Relaxed point defects in Zr3AlN (Cmcm)

Each is one defect in a periodic cell, named by the atoms that it adds and removes. Nearby atoms may have rearranged, and its site needn't be the most stable one. Unless it was free, the lattice is the bulk crystal's, which may come from another functional.

Cu in place of one Zr atom (Al12CuN12Zr35), relaxed in r2SCAN:
60
Lattice="-10.1088 0 0 5.0544 5.7699 8.9961 0 23.0797 17.9923" pbc="T T T"
N -6.732 0.019 0.02
N -3.368 0.019 0.02
Zr -6.747 4.31 4.095
Zr -3.354 4.31 4.095
Zr 0.004 4.335 4.187
N -8.414 5.779 4.51
N -1.686 5.779 4.51
Zr -5.05 5.281 6.745
Zr -1.692 5.258 6.764
Zr 1.7 5.258 6.764
Zr -6.742 7.234 8.617
Zr -3.358 7.234 8.618
Zr 0.004 7.25 8.615
Cu -5.05 9.467 9.314
Zr -8.377 10.095 9.356
Zr -1.724 10.095 9.356
Al -3.463 8.686 11.21
Al 0.004 8.652 11.231
Al 3.471 8.686 11.21
Zr -6.704 12.01 11.199
Zr -3.396 12.01 11.199
Zr 0.004 12.064 11.237
Al -5.05 14.372 11.238
Al -8.394 14.385 11.255
Al -1.706 14.385 11.255
Zr -6.74 15.859 13.122
Zr -3.361 15.859 13.122
Zr 0.004 15.86 13.112
N 0.004 11.542 13.486
N -8.419 17.321 13.517
N -5.05 17.322 13.514
N -1.682 17.321 13.517
Zr -5.05 13.01 13.878
Zr -1.685 13.003 13.877
Zr 1.694 13.003 13.877
Al -3.359 14.459 15.749
Al 3.367 14.459 15.749
Al 0.004 14.46 15.751
Zr -5.05 16.79 15.76
Zr -1.685 16.778 15.773
Zr 1.693 16.779 15.773
Zr 0.004 18.661 17.631
Zr -6.706 18.83 17.603
Zr -3.394 18.83 17.603
N -5.05 17.331 17.989
N -1.781 17.421 17.961
N 1.79 17.421 17.961
N 0.004 23.085 18.006
Zr -5.05 21.642 18.406
Zr -1.684 21.628 18.373
Zr 1.692 21.628 18.373
Zr 0.004 23.556 20.26
Zr -6.761 23.651 20.254
Zr -3.339 23.65 20.254
Zr -5.05 24.546 22.873
Zr -1.676 24.559 22.89
Zr 1.684 24.559 22.89
Al -3.4 26.013 24.741
Al 0.004 26.038 24.741
Al 3.408 26.013 24.741

Cu in place of one Al atom (Al11CuN12Zr36), relaxed in r2SCAN:
60
Lattice="-10.1088 0 0 5.0544 5.7699 8.9961 0 23.0797 17.9923" pbc="T T T"
Al -8.421 2.86 2.249
Al -5.054 2.857 2.249
Al -1.688 2.86 2.249
Zr -6.745 4.311 4.12
Zr -3.364 4.311 4.12
Zr 0 4.316 4.11
N -5.054 5.77 4.501
Zr -5.054 5.247 6.753
Zr -1.684 5.247 6.754
Zr 1.684 5.247 6.754
Zr -6.741 7.227 8.616
Zr -3.368 7.227 8.616
Zr 0 7.233 8.617
Zr -5.054 10.086 9.384
Zr -1.69 10.08 9.375
Zr 1.69 10.08 9.375
Zr 0 12.036 11.245
Zr -6.704 12.101 11.245
Zr -3.405 12.101 11.245
Al -8.461 14.375 11.245
Cu -5.054 14.392 11.245
Al -1.648 14.375 11.245
Zr -6.715 15.834 13.07
Zr -3.394 15.834 13.07
Zr 0 15.854 13.12
N -3.37 11.55 13.493
N 3.37 11.55 13.493
N -8.415 17.3 13.488
N -1.693 17.3 13.488
Zr -5.054 12.999 13.885
Zr -1.69 13.001 13.875
Zr 1.69 13.001 13.875
Al -3.364 14.462 15.741
Al 0 14.453 15.746
Al 3.364 14.462 15.741
Zr -5.054 16.787 15.738
Zr -1.684 16.787 15.736
Zr 1.684 16.787 15.736
Zr -6.744 18.771 17.611
Zr -3.365 18.771 17.611
Zr 0 18.769 17.602
N -5.054 17.31 17.989
N -1.685 17.32 17.994
N 1.685 17.32 17.994
N -6.748 23.07 17.999
N -3.361 23.07 17.999
N 0 23.072 18.005
Zr -5.054 21.623 18.367
Zr -1.661 21.604 18.417
Zr 1.661 21.604 18.417
Zr -6.742 23.599 20.241
Zr -3.366 23.599 20.241
Zr 0 23.628 20.241
N 0 23.072 22.478
Zr -5.054 24.543 22.869
Zr -1.686 24.536 22.87
Zr 1.686 24.536 22.87
Al -3.364 26.002 24.742
Al 0 25.993 24.736
Al 3.364 26.002 24.742

Cu in place of one N atom (Al12CuN11Zr36), relaxed in r2SCAN:
60
Lattice="-10.1088 0 0 5.0544 5.7699 8.9961 0 23.0797 17.9923" pbc="T T T"
N -6.694 0.002 0.002
N -3.406 0.002 0.002
Al -5.05 2.856 2.239
Al -8.416 2.87 2.26
Al -1.685 2.87 2.26
Zr -6.751 4.309 4.109
Zr -3.35 4.309 4.11
Zr 0.004 4.293 4.121
Zr -5.051 5.221 6.588
Zr -1.672 5.247 6.742
Zr 1.681 5.246 6.741
Al -5.05 8.637 6.777
Zr 0.005 7.243 8.587
Zr -3.148 7.356 8.591
Zr 3.157 7.356 8.591
Cu -5.049 5.774 8.997
N -10.104 11.542 8.998
N -6.733 11.542 8.998
N -3.367 11.542 8.997
Zr -5.05 10.073 9.39
Zr -1.688 10.076 9.37
Zr 1.696 10.076 9.369
Zr 0.004 12.012 11.238
Zr -6.716 12.083 11.244
Zr -3.385 12.083 11.244
Al -8.478 14.354 11.291
Al -1.622 14.355 11.291
Zr -6.757 15.836 13.125
Zr -3.345 15.836 13.125
Zr 0.004 15.865 13.123
N 0.004 11.56 13.45
N -3.367 11.543 13.49
N 3.375 11.543 13.49
N -8.422 17.311 13.501
N -5.05 17.294 13.542
N -1.679 17.311 13.501
Zr -5.05 12.989 13.867
Zr -1.702 13.018 13.866
Zr 1.709 13.018 13.866
Al -3.424 14.499 15.7
Al 3.433 14.499 15.7
Zr -1.661 16.771 15.747
Zr 1.67 16.771 15.747
Zr -5.05 16.842 15.753
Zr -6.743 18.779 17.621
Zr -3.358 18.779 17.622
Zr 0.005 18.781 17.601
Zr -8.204 21.499 18.4
Zr -1.896 21.5 18.401
Zr -5.05 21.612 18.405
Al 0.005 20.217 20.215
Zr -6.727 23.608 20.25
Zr -3.373 23.608 20.251
Zr 0.003 23.633 20.404
Zr -1.696 24.545 22.883
Zr 1.704 24.545 22.882
Zr -5.05 24.56 22.871
Al -3.361 25.985 24.731
Al 3.369 25.984 24.731
Al 0.004 25.998 24.753

One Al vacancy (Al11N12Zr36), relaxed in r2SCAN:
59
Lattice="-10.1088 0 0 5.0544 5.7699 8.9961 0 23.0797 17.9923" pbc="T T T"
Al -8.385 2.882 2.249
Al -5.054 2.857 2.249
Al -1.724 2.882 2.249
Zr -6.737 4.308 4.137
Zr -3.372 4.308 4.137
Zr 0 4.311 4.1
N -8.422 5.768 4.499
N -5.054 5.771 4.515
N -1.686 5.768 4.499
Zr -1.683 5.241 6.756
Zr 1.683 5.241 6.756
Zr -5.054 5.259 6.77
Zr -6.744 7.227 8.609
Zr -3.364 7.227 8.609
Zr 0 7.228 8.603
N -6.741 11.538 8.996
N -3.368 11.538 8.996
Zr -5.054 10.081 9.394
Zr -1.683 10.078 9.358
Zr 1.683 10.078 9.358
Zr 0 12.011 11.245
Zr -6.732 12.085 11.245
Zr -3.377 12.085 11.245
Al -8.495 14.363 11.245
Al -1.614 14.363 11.245
Zr -6.727 15.85 13.039
Zr -3.381 15.85 13.039
Zr 0 15.856 13.128
N -8.408 17.293 13.484
N -1.701 17.293 13.484
Zr -5.054 12.972 13.903
Zr -1.704 13.006 13.86
Zr 1.704 13.006 13.86
Al 0 14.443 15.741
Al -3.365 14.472 15.729
Al 3.365 14.472 15.729
Zr -5.054 16.798 15.721
Zr -1.683 16.781 15.735
Zr 1.683 16.781 15.735
Zr 0 18.742 17.583
Zr -3.351 18.776 17.626
Zr 3.351 18.776 17.626
N -5.054 17.311 17.975
N -6.755 23.063 18.002
N -3.353 23.063 18.002
N 0 23.079 18.033
Zr -5.054 21.626 18.359
Zr -1.673 21.62 18.447
Zr 1.673 21.62 18.447
Zr -6.734 23.607 20.241
Zr -3.374 23.607 20.241
Zr 0 23.705 20.241
N 0 23.079 22.45
Zr -5.054 24.538 22.884
Zr -1.69 24.537 22.877
Zr 1.69 24.537 22.877
Al 0 25.983 24.742
Al -3.365 26.012 24.753
Al 3.365 26.012 24.753
